Relaxed structures from a DFT study of these cases:
- an O vacancy near the interface of amorphous HfO2 on amorphous InGaZn4O7
- an O vacancy with added 2 H near the interface of amorphous HfO2 on amorphous InGaZn4O7

They can include metastable forms and reference structures, such as a clean host or a free molecule. Learned potentials proposed many of the starting structures, and made any amorphous part.

A periodic cell (Ga11H2Hf40In11O156Zn44, charge +4), relaxed in r2SCAN:
264
Lattice="11 0 0 0 11 0 0 0 26.5684" pbc="T T T"
O 4.385 8.599 0.047
O 0.003 7.113 0.521
O 2.969 6.417 0.585
In 1.431 2.494 0.847
Zn 7.173 7.01 0.801
O 9.682 9.471 0.776
O 6.749 8.882 0.97
O 1.904 9.972 1.148
Zn 0.056 10.788 1.159
O 6.133 5.482 1.284
Zn 2.877 8.306 1.412
Zn 5.849 1.832 1.488
O 1.284 4.455 1.451
O 5.348 10.959 1.512
In 7.944 10.397 1.751
Zn 3.405 0.068 2.015
Zn 4.381 5.926 1.958
O 10.841 1.538 2.061
Zn 10.212 7.893 2.137
O 7.786 1.377 2.296
O 2.631 1.806 2.435
O 8.407 7.051 2.545
O 5.362 3.278 2.585
Zn 5.479 9.085 2.602
O 8.891 4.085 2.685
Zn 6.92 4.375 2.694
Ga 9.267 2.319 2.817
O 4.178 7.738 2.818
H 7.857 7.691 3.019
Zn 1.426 5.157 3.206
O 3.405 5.384 3.588
O 0.051 6.514 3.584
Zn 0.987 1.825 3.718
O 7.046 9.811 3.665
In 3.707 3.193 3.752
O 10.226 9.177 3.826
O 4.009 10.494 3.873
In 9.066 5.637 4.161
Zn 5.765 0.223 4.375
O 1.693 3.51 4.41
O 9.951 1.855 4.537
O 2.159 8.347 4.482
O 7.092 4.888 4.606
Ga 3.569 6.989 4.622
Ga 0.373 7.959 4.719
Zn 10.226 10.929 4.733
O 5.03 2.032 5.002
Zn 8.19 8.969 4.998
O 1.297 0.285 5.068
Ga 2.76 10.004 5.097
Zn 6.372 3.353 5.461
O 8.313 7.186 5.594
O 5.073 7.392 5.618
Zn 1.087 4.689 5.926
O 10.086 4.96 5.875
Zn 9.604 3.059 6.145
Zn 6.51 6.133 6.096
O 8.949 10.387 6.132
O 2.426 6.111 6.197
O 6.063 10.832 6.336
O 0.096 7.927 6.521
Ga 1.216 1.37 6.627
O 7.788 2.43 6.705
Zn 5.344 8.967 6.724
Zn 4.718 1.298 6.766
O 5.346 4.486 6.834
O 3.317 9.484 6.812
Ga 7.718 0.534 6.942
O 0.512 3.023 6.916
O 2.884 1.115 7.348
In 9.482 6.583 7.33
Zn 3.725 5.298 7.473
Zn 2.007 7.673 7.52
Zn 10.392 9.574 7.454
O 0.046 0.408 7.672
O 7.622 5.547 7.897
O 6.378 8.341 8.284
In 6.58 3.669 8.402
Ga 2.694 10.469 8.422
O 5.252 2.014 8.491
O 7.728 0.289 8.739
Zn 0.672 3.893 8.73
O 10.698 5.563 8.717
O 9.425 8.39 8.715
O 1.376 9.166 8.705
O 2.636 4.163 8.841
O 3.476 6.928 8.801
Zn 3.337 2.373 9.196
Ga 0.264 0.953 9.44
Zn 4.673 8.353 9.399
O 4.224 10.246 9.528
Zn 5.783 0.541 9.609
In 6.779 6.46 9.575
O 2.077 0.783 9.782
In 7.741 9.354 9.764
O 10.76 2.626 9.873
O 5.355 4.917 9.962
In 10.956 8.95 10.321
Zn 8.285 1.399 10.413
O 7.388 3.16 10.379
In 3.293 5.517 10.413
O 10.133 10.886 10.363
Ga 10.321 5.911 10.46
O 6.104 8.016 10.796
O 8.461 6.131 10.852
O 4.072 2.133 11.03
O 0.613 7.113 10.997
O 6.948 10.999 11.083
Zn 5.593 3.387 11.331
In 3.384 0.026 11.479
O 8.961 8.868 11.475
Zn 8.441 4.291 11.641
Zn 10.829 2.656 11.838
O 10.447 4.581 11.754
O 1.634 9.82 11.858
O 3.756 6.905 12.042
O 2.299 4.609 12.062
Zn 2.127 7.974 12.084
Zn 9.36 10.656 12.204
O 9.114 1.649 12.258
Zn 2.778 2.69 12.451
Zn 8.29 7.391 12.522
Ga 5.206 7.988 12.485
O 4.725 9.758 12.511
Zn 6.368 10.806 12.926
O 1.027 1.821 13.132
O 5.171 4.052 13.114
Zn 0.599 5.532 13.064
O 3.763 0.975 13.44
O 6.517 7.071 13.418
Zn 3.546 5.198 13.525
Zn 1.047 10.838 13.532
O 8.202 4.151 13.572
O 6.565 1.64 13.744
O 1.389 7.264 13.708
Ga 8.286 2.312 13.822
O 9.561 6.708 13.844
O 10.216 10.047 13.831
Zn 6.48 5.102 14.022
Zn 10.719 8.194 14.286
O 7.162 9.635 14.279
O 3.012 3.258 14.425
Zn 4.066 10.368 14.636
Hf 4.862 2.281 14.662
O 0.007 4.37 14.666
O 4.487 8.397 14.763
O 2.086 10.009 14.988
O 9.303 1.546 15.141
Hf 1.178 2.811 15.061
Hf 9.305 5.326 15.326
O 3.16 5.931 15.299
Hf 8.75 10.392 15.348
Hf 2.547 7.862 15.356
Hf 6.502 7.914 15.501
O 7.296 5.972 15.618
O 5.25 3.879 15.927
O 4.797 0.772 16.044
O 0.625 7.942 16.102
O 8.469 8.404 16.091
O 8.26 3.822 16.235
O 0.838 1.306 16.276
O 7.572 0.479 16.591
O 10.284 10.06 16.572
O 1.983 3.542 16.828
Hf 3.543 4.817 16.951
O 5.324 6.553 16.982
Hf 1.314 10.386 16.988
O 9.817 6.069 17.14
O 5.883 9.103 17.053
Hf 8.805 2.102 17.18
O 2.863 8.805 17.195
Hf 6.659 4.73 17.353
Hf 10.083 8.093 17.392
Hf 5.859 0.073 17.686
O 10.305 3.531 18.048
Hf 4.447 7.946 18.175
O 10.128 1.037 18.346
Hf 1.005 2.283 18.34
O 7.282 2.84 18.295
O 2.99 6.221 18.303
O 2.073 0.593 18.389
O 4.919 4.259 18.422
O 0.323 9.394 18.631
O 7.7 5.857 18.771
O 8.761 8.664 18.904
O 4.666 9.888 18.997
O 7.455 0.217 19.066
Hf 9.613 5.115 19.14
O 5.125 1.476 19.23
O 2.291 3.727 19.3
O 0.347 6.838 19.371
Hf 9.361 10.606 19.549
O 5.608 7.391 19.811
Hf 4.19 3.21 19.98
Hf 1.895 5.636 20.013
Hf 7.657 7.603 20.187
Hf 7.189 1.962 20.274
Hf 1.108 8.733 20.337
O 0.601 2.007 20.446
O 8.637 3.633 20.351
O 2.797 7.531 20.581
Hf 4.35 10.948 20.614
O 10.94 4.644 20.722
O 8.952 1.089 20.881
O 9.055 6.432 20.904
O 2.421 10.197 21.03
O 10.925 10.347 21.027
O 5.892 3.428 21.058
O 3.368 1.684 21.181
O 3.558 4.925 21.228
O 8.374 9.508 21.305
O 6.146 0.508 21.48
Hf 10.011 2.719 21.47
Hf 4.679 7.368 21.652
Hf 1.587 0.892 21.811
O 4.795 9.391 21.896
O 6.771 7.899 22.101
O 0.15 8.075 22.086
O 1.392 5.836 22.346
Hf 10.23 5.785 22.393
O 7.791 2.516 22.647
Hf 6.676 9.949 22.638
O 5.687 5.9 22.72
Hf 9.871 9.944 22.756
O 1.741 2.923 22.949
Hf 6.469 4.09 22.89
O 10.804 1.076 22.954
Hf 2.865 4.485 23.085
O 10.305 3.862 23.168
O 8.298 5.47 23.354
O 3.537 7.384 23.357
Hf 1.49 7.549 23.538
O 4.6 3.435 23.627
O 8.289 10.895 23.584
O 2.378 0.473 23.812
O 8.876 8.327 23.79
Hf 7.158 7.057 24.029
O 5.736 0.583 24.357
O 0.137 9.473 24.424
Hf 7.668 1.611 24.466
Hf 0.393 2.358 24.526
O 10.944 6.6 24.487
O 6.16 8.888 24.485
O 2.456 5.623 24.774
Hf 4.056 1.816 24.855
O 7.146 3.635 24.9
Zn 9.117 4.189 24.865
O 9.433 2.094 25.119
O 5.694 6.17 25.303
O 2.176 8.351 25.281
Hf 3.936 7.093 25.409
Hf 1.922 10.368 25.442
O 2.333 2.76 25.531
Hf 9.912 8.077 25.572
O 10.966 4.059 25.724
O 8.309 6.924 25.83
H 8.273 10.609 25.832
O 3.735 0.102 25.995
O 0.669 0.843 26.095
Hf 5.586 10.106 26.067
O 7.562 0.134 26.228
Zn 5.895 4.367 26.229
O 5.143 2.556 26.351
Hf 1.096 5.598 26.377

A periodic cell (Ga11H2Hf40In11O156Zn44, charge +2), relaxed in r2SCAN:
264
Lattice="11 0 0 0 11 0 0 0 26.5684" pbc="T T T"
O 4.462 8.608 0.078
O 0.095 7.24 0.539
O 3.018 6.451 0.618
H 0.733 7.966 0.659
In 1.461 2.5 0.837
O 6.907 8.994 0.912
Zn 7.378 7.09 1.077
O 1.845 9.931 1.159
O 6.219 5.542 1.261
Zn 10.96 10.711 1.339
Zn 5.886 1.806 1.444
O 1.37 4.483 1.41
Zn 3.043 8.403 1.485
O 5.237 10.946 1.526
In 8.121 10.591 1.689
O 10.849 1.63 2.047
Zn 4.483 5.972 1.978
Zn 3.368 0.062 2.087
O 7.718 1.53 2.365
O 2.628 1.822 2.433
Zn 9.732 8.633 2.414
O 5.336 3.325 2.482
O 8.537 7.218 2.632
Zn 5.679 9.108 2.555
O 8.915 4.154 2.678
Zn 6.94 4.359 2.686
Ga 9.269 2.389 2.822
O 4.318 7.803 2.849
Zn 1.51 5.178 3.173
O 3.476 5.436 3.59
Zn 0.982 1.866 3.716
In 3.735 3.215 3.719
O 7.059 9.972 3.676
O 0.189 6.394 3.811
O 3.961 10.609 3.953
In 9.077 5.784 4.087
O 10.314 9.182 4.184
Zn 5.76 0.277 4.364
O 1.737 3.531 4.407
O 9.943 1.896 4.547
O 2.223 8.373 4.509
O 7.097 4.935 4.586
Ga 3.618 7.031 4.634
Ga 0.475 7.876 4.833
Zn 8.138 8.957 4.917
Zn 10.196 10.996 4.85
O 5.054 2.099 4.996
O 1.296 0.347 5.087
Ga 2.742 10.05 5.148
Zn 6.39 3.414 5.459
O 8.28 7.235 5.678
O 5.072 7.426 5.688
Zn 1.012 4.761 5.843
O 10.005 4.992 5.882
Zn 9.559 3.111 6.124
Zn 6.534 6.173 6.08
O 2.418 6.125 6.206
O 8.876 10.401 6.182
O 6.001 10.88 6.373
Ga 1.214 1.422 6.631
O 0.147 7.907 6.641
O 7.761 2.459 6.731
Zn 5.337 9.019 6.749
Zn 4.688 1.363 6.75
O 5.353 4.53 6.85
O 0.487 3.062 6.894
O 3.289 9.524 6.865
Ga 7.661 0.56 6.963
In 9.467 6.586 7.342
O 2.872 1.171 7.389
Zn 10.309 9.57 7.428
Zn 3.703 5.307 7.453
Zn 1.994 7.677 7.587
O 0.084 0.377 7.662
O 7.621 5.558 7.96
O 6.353 8.384 8.332
In 6.579 3.692 8.406
Ga 2.669 10.503 8.449
O 5.239 2.053 8.492
Zn 0.655 3.921 8.695
O 10.699 5.596 8.738
O 7.692 0.321 8.763
O 3.476 6.944 8.827
O 9.406 8.414 8.758
O 1.415 9.17 8.807
O 2.622 4.184 8.857
Zn 3.321 2.393 9.196
Ga 0.234 0.963 9.418
Zn 4.643 8.391 9.432
Zn 5.736 0.585 9.633
In 6.744 6.495 9.593
O 4.192 10.281 9.578
O 2.039 0.816 9.814
O 10.694 2.639 9.801
In 7.72 9.385 9.785
O 5.344 4.934 10.006
In 10.95 8.976 10.335
Zn 8.261 1.397 10.418
O 7.368 3.162 10.395
In 3.289 5.538 10.422
O 10.103 10.913 10.364
Ga 10.291 5.945 10.466
O 6.056 8.03 10.84
O 8.436 6.157 10.87
O 4.081 2.118 11.023
O 6.902 0.012 11.094
O 0.56 7.135 11.061
Zn 5.575 3.389 11.336
In 3.318 0.012 11.506
O 8.939 8.905 11.502
Zn 8.42 4.302 11.619
O 10.417 4.581 11.724
Zn 10.787 2.659 11.756
O 1.579 9.817 11.914
O 2.287 4.611 12.05
O 3.716 6.9 12.087
Zn 2.081 7.979 12.151
Zn 9.409 10.672 12.228
O 9.09 1.641 12.266
Zn 2.753 2.692 12.384
Zn 8.284 7.415 12.526
Ga 5.169 7.973 12.539
O 4.687 9.754 12.571
Zn 6.362 10.791 12.925
O 1.021 1.841 12.978
Zn 0.591 5.47 13.043
O 5.143 4.029 13.14
O 3.703 0.965 13.443
O 6.53 7.052 13.408
O 8.18 4.134 13.551
Zn 3.5 5.16 13.564
Zn 1.041 10.894 13.671
O 6.537 1.629 13.758
Ga 8.26 2.298 13.824
O 1.385 7.151 13.754
O 9.538 6.697 13.853
O 10.204 10.017 13.867
Zn 6.47 5.107 13.956
Zn 10.736 8.159 14.264
O 7.123 9.609 14.285
O 2.964 3.242 14.387
O 10.95 4.3 14.622
Zn 4.076 10.29 14.585
Hf 4.809 2.245 14.651
O 4.502 8.25 14.734
O 2.173 9.784 14.885
Hf 1.146 2.722 14.967
O 9.286 1.538 15.146
Hf 9.277 5.277 15.284
Hf 8.714 10.355 15.342
O 3.116 5.795 15.391
Hf 2.57 7.749 15.387
Hf 6.485 7.857 15.513
O 7.256 5.914 15.59
O 0.947 0.92 15.671
O 4.762 0.703 16.011
O 5.136 3.79 15.997
O 0.621 8.008 16.107
O 8.448 8.361 16.079
O 8.204 3.787 16.214
O 7.518 0.478 16.543
O 10.193 10.042 16.634
O 1.879 3.315 16.802
Hf 1.277 10.279 16.842
Hf 3.424 4.643 17.033
O 5.366 6.555 17.005
O 5.859 9.089 17.04
O 9.81 6.029 17.085
Hf 8.74 2.086 17.169
O 2.867 8.744 17.193
Hf 6.611 4.722 17.338
Hf 10.063 8.038 17.39
Hf 5.824 0.053 17.654
O 10.282 3.517 18.013
O 1.943 0.622 18.158
Hf 4.442 7.907 18.185
O 10.144 1.052 18.283
O 7.246 2.836 18.297
O 2.984 6.182 18.294
Hf 0.931 2.281 18.467
O 4.899 4.256 18.456
O 0.313 9.357 18.6
O 7.696 5.824 18.732
O 8.75 8.634 18.887
O 7.478 0.221 19.004
O 4.641 9.872 18.983
Hf 9.596 5.096 19.117
O 5.113 1.453 19.214
O 2.324 3.744 19.228
O 0.332 6.784 19.28
Hf 9.373 10.582 19.473
O 5.625 7.392 19.826
Hf 4.216 3.197 20.014
Hf 1.884 5.623 20.028
Hf 7.662 7.614 20.218
Hf 7.211 1.936 20.265
O 8.658 3.594 20.325
Hf 1.1 8.71 20.291
O 0.609 2.001 20.486
O 2.807 7.52 20.564
Hf 4.364 10.93 20.606
O 10.955 4.639 20.704
O 8.982 1.046 20.841
O 9.019 6.376 20.876
O 10.934 10.337 20.949
O 2.421 10.184 20.983
O 5.922 3.393 21.058
O 3.346 1.655 21.15
O 3.579 4.908 21.207
O 8.376 9.484 21.261
O 6.168 0.496 21.45
Hf 9.976 2.7 21.53
Hf 4.689 7.354 21.655
Hf 1.593 0.84 21.858
O 0.089 7.91 21.919
O 4.812 9.391 21.886
O 6.768 7.906 22.136
O 1.459 5.847 22.319
Hf 10.275 5.815 22.347
O 7.87 2.512 22.651
O 5.694 5.854 22.678
Hf 6.663 9.985 22.694
Hf 9.893 9.955 22.658
O 10.795 1.108 22.93
O 1.743 2.978 22.892
Hf 6.529 4.013 22.913
Hf 2.914 4.479 23.091
O 10.33 3.893 23.17
O 8.308 5.486 23.36
O 3.575 7.51 23.387
Hf 1.54 7.65 23.463
O 4.632 3.374 23.573
O 8.342 10.882 23.582
O 8.962 8.313 23.716
O 0.709 9.574 23.7
O 2.368 0.658 23.834
Hf 7.063 6.997 24.021
O 5.763 0.524 24.26
O 0.004 6.591 24.415
Hf 0.485 2.388 24.51
O 6.208 8.864 24.508
Hf 7.719 1.505 24.654
Hf 4.056 1.789 24.835
Zn 9.143 4.138 24.828
O 2.545 5.615 24.773
O 7.19 3.582 24.926
O 9.525 2.073 25.12
O 5.626 6.099 25.23
Hf 3.951 7.15 25.445
Hf 9.806 7.869 25.421
O 2.051 8.274 25.373
Hf 1.843 10.361 25.395
O 2.395 2.862 25.504
O 0.024 4.106 25.698
H 9.859 10.561 25.678
O 3.714 0.014 25.876
O 8.239 6.845 25.852
O 10.315 9.778 26.025
O 0.763 0.925 26.096
Hf 5.68 10.17 26.091
O 7.402 0.373 26.337
O 5.149 2.537 26.312
Zn 5.934 4.357 26.265
Hf 1.217 5.593 26.332

A periodic cell (Ga11H2Hf40In11O156Zn44, charge +2), relaxed in r2SCAN:
264
Lattice="11 0 0 0 11 0 0 0 26.5684" pbc="T T T"
O 4.521 8.64 0.079
H 7.759 1.003 0.521
O 3.013 6.508 0.61
O 10.943 7.165 0.579
In 1.504 2.584 0.811
O 6.998 9.089 0.93
Zn 7.351 7.131 1.102
O 1.867 10.053 1.149
O 6.182 5.57 1.257
Zn 10.972 10.776 1.326
O 1.374 4.551 1.43
Zn 2.944 8.437 1.368
Zn 5.809 1.819 1.5
O 5.203 10.973 1.515
Zn 4.431 5.989 1.938
O 10.892 1.73 1.996
In 8.404 10.277 2.042
Zn 3.33 0.102 2.094
O 7.798 1.419 2.079
Zn 10.248 7.755 2.316
O 2.636 1.885 2.441
O 5.33 3.324 2.546
Zn 5.636 9.184 2.478
Ga 9.251 2.354 2.722
O 8.848 4.12 2.694
Zn 6.897 4.396 2.677
O 8.448 7.213 2.723
O 4.286 7.857 2.771
Zn 1.487 5.171 3.225
O 3.457 5.477 3.6
Zn 0.954 1.887 3.697
O 0.119 6.456 3.69
O 7.027 9.929 3.711
In 3.716 3.236 3.765
O 3.929 10.579 3.938
O 10.304 9.064 4.011
In 8.969 5.712 4.151
Zn 5.71 0.22 4.407
O 1.709 3.544 4.433
O 9.892 1.83 4.464
Ga 3.7 7.138 4.486
O 2.21 8.341 4.538
O 7.01 4.902 4.607
Zn 10.181 10.902 4.685
Zn 8.209 8.825 4.799
Ga 0.458 7.86 4.863
O 5.009 2.059 5.014
O 1.255 0.315 5.058
Ga 2.716 10.041 5.154
Zn 6.354 3.363 5.483
O 8.237 7.17 5.712
O 5.052 7.418 5.67
Zn 0.982 4.674 5.941
O 9.984 4.936 5.86
Zn 9.529 3.032 6.065
Zn 6.474 6.134 6.122
O 8.89 10.357 6.093
O 2.267 6.05 6.355
O 5.99 10.847 6.382
Ga 1.166 1.347 6.631
O 0.072 7.886 6.639
O 7.741 2.403 6.701
Zn 4.656 1.31 6.769
Zn 5.321 8.992 6.768
Ga 7.675 0.496 6.924
O 0.412 2.975 6.906
O 5.316 4.499 6.872
O 3.307 9.547 6.852
O 2.831 1.152 7.389
In 9.434 6.537 7.36
Zn 10.22 9.545 7.403
Zn 3.655 5.259 7.461
O 0.083 0.29 7.688
Zn 1.907 7.555 7.662
O 7.597 5.507 7.975
O 6.335 8.332 8.334
In 6.552 3.651 8.424
Ga 2.659 10.453 8.447
O 5.222 2.01 8.498
O 7.707 0.263 8.73
Zn 0.633 3.87 8.71
O 10.693 5.562 8.736
O 9.388 8.375 8.762
O 1.444 9.087 8.828
O 2.591 4.13 8.888
O 3.485 6.891 8.859
Zn 3.304 2.346 9.205
Ga 0.231 0.919 9.428
Zn 4.625 8.356 9.446
Zn 5.747 0.536 9.612
In 6.722 6.455 9.61
O 4.192 10.249 9.574
O 2.034 0.765 9.816
O 10.668 2.59 9.807
In 7.707 9.341 9.793
O 5.341 4.883 10.025
In 10.944 8.944 10.332
Zn 8.28 1.358 10.398
O 7.367 3.115 10.395
In 3.29 5.493 10.442
O 10.096 10.876 10.372
Ga 10.284 5.914 10.468
O 6.055 8.004 10.847
O 8.428 6.124 10.87
O 4.071 2.09 11.031
O 0.552 7.104 11.067
O 6.911 10.987 11.079
Zn 5.58 3.34 11.358
O 8.938 8.873 11.504
In 3.322 10.989 11.511
Zn 8.415 4.266 11.617
O 10.416 4.55 11.722
Zn 10.78 2.629 11.765
O 1.581 9.792 11.914
O 2.28 4.594 12.068
O 3.721 6.878 12.102
Zn 2.084 7.955 12.15
Zn 9.396 10.641 12.234
O 9.086 1.614 12.27
Zn 2.755 2.675 12.391
Zn 8.285 7.388 12.531
Ga 5.168 7.96 12.552
O 4.699 9.743 12.566
Zn 6.366 10.788 12.92
O 1.025 1.821 12.98
Zn 0.583 5.464 13.043
O 5.15 4.019 13.147
O 6.534 7.046 13.419
O 3.717 0.952 13.453
O 8.183 4.125 13.55
Zn 3.502 5.152 13.576
Zn 1.044 10.879 13.668
O 6.539 1.624 13.754
Ga 8.264 2.289 13.826
O 1.39 7.145 13.762
O 9.552 6.687 13.852
O 10.208 10.008 13.87
Zn 6.477 5.099 13.966
Zn 10.743 8.153 14.276
O 7.135 9.613 14.284
O 2.97 3.233 14.383
O 10.953 4.295 14.623
Zn 4.083 10.289 14.594
Hf 4.815 2.247 14.658
O 4.509 8.254 14.737
O 2.176 9.783 14.887
Hf 1.151 2.719 14.963
O 9.298 1.542 15.151
Hf 9.288 5.277 15.294
Hf 8.723 10.358 15.348
O 3.124 5.795 15.401
Hf 2.576 7.748 15.393
Hf 6.496 7.864 15.52
O 7.269 5.919 15.594
O 0.956 0.924 15.679
O 4.769 0.712 16.023
O 5.14 3.796 16.007
O 0.634 8.005 16.119
O 8.457 8.367 16.087
O 8.212 3.791 16.215
O 7.527 0.489 16.544
O 10.211 10.042 16.628
O 1.887 3.322 16.791
Hf 1.294 10.289 16.849
O 5.383 6.577 17.009
O 5.87 9.108 17.042
Hf 3.429 4.65 17.052
O 9.825 6.043 17.087
Hf 8.75 2.093 17.174
O 2.882 8.764 17.192
Hf 6.621 4.74 17.343
Hf 10.076 8.055 17.402
Hf 5.837 0.072 17.661
O 10.293 3.532 18.017
O 1.968 0.635 18.156
Hf 4.456 7.931 18.187
O 10.17 1.062 18.271
O 7.262 2.866 18.303
O 2.996 6.21 18.294
Hf 0.951 2.294 18.451
O 4.913 4.285 18.466
O 0.325 9.385 18.611
O 7.711 5.854 18.733
O 8.759 8.668 18.889
O 7.5 0.263 19.006
O 4.658 9.897 18.991
Hf 9.613 5.121 19.116
O 5.123 1.484 19.217
O 2.344 3.78 19.198
O 0.344 6.82 19.287
Hf 9.39 10.615 19.489
O 5.639 7.425 19.831
Hf 4.218 3.229 20.026
Hf 1.899 5.653 20.03
Hf 7.675 7.642 20.215
Hf 7.233 1.984 20.266
O 8.681 3.64 20.322
Hf 1.117 8.744 20.301
O 0.646 2.028 20.472
O 2.826 7.55 20.557
Hf 4.379 10.974 20.605
O 10.979 4.673 20.702
O 9.01 1.107 20.825
O 9.036 6.411 20.878
O 5.934 3.446 21.049
O 2.439 10.216 20.98
O 10.948 10.365 20.967
O 3.359 1.688 21.159
O 3.561 4.915 21.225
O 8.399 9.518 21.262
O 6.191 0.538 21.449
Hf 10.033 2.753 21.504
Hf 4.695 7.419 21.657
Hf 1.606 0.865 21.873
O 0.098 7.958 21.943
O 4.831 9.443 21.894
O 6.788 7.952 22.138
O 1.461 5.898 22.325
Hf 10.28 5.869 22.36
O 7.862 2.568 22.601
O 5.692 5.919 22.665
Hf 9.923 9.931 22.68
Hf 6.691 10.018 22.68
O 10.808 1.165 22.929
O 1.726 3.025 22.877
Hf 6.509 4.106 22.893
Hf 2.892 4.523 23.122
O 10.323 3.948 23.16
O 8.312 5.537 23.367
O 3.588 7.575 23.39
Hf 1.55 7.684 23.501
O 4.638 3.433 23.57
O 8.376 10.906 23.561
O 0.75 9.63 23.706
O 2.415 0.704 23.821
O 8.989 8.331 23.756
Hf 7.106 7.067 24.04
O 5.815 0.586 24.266
O 0.002 6.653 24.441
Hf 7.76 1.611 24.466
Hf 0.486 2.454 24.507
O 6.242 8.935 24.515
Hf 4.088 1.832 24.828
Zn 9.158 4.218 24.846
O 2.509 5.714 24.771
O 7.177 3.639 24.883
O 9.514 2.155 25.111
O 5.634 6.142 25.215
Hf 3.962 7.19 25.432
O 2.081 8.341 25.398
Hf 1.862 10.422 25.393
O 2.426 2.925 25.462
Hf 9.838 7.901 25.533
O 0.039 4.163 25.702
H 9.808 10.602 25.713
O 3.759 0.039 25.845
O 8.207 6.914 25.881
O 0.786 1.003 26.061
O 10.31 9.845 26.052
Hf 5.71 10.213 26.105
Zn 5.928 4.391 26.239
O 7.44 0.531 26.271
O 5.131 2.584 26.347
Hf 1.16 5.712 26.387
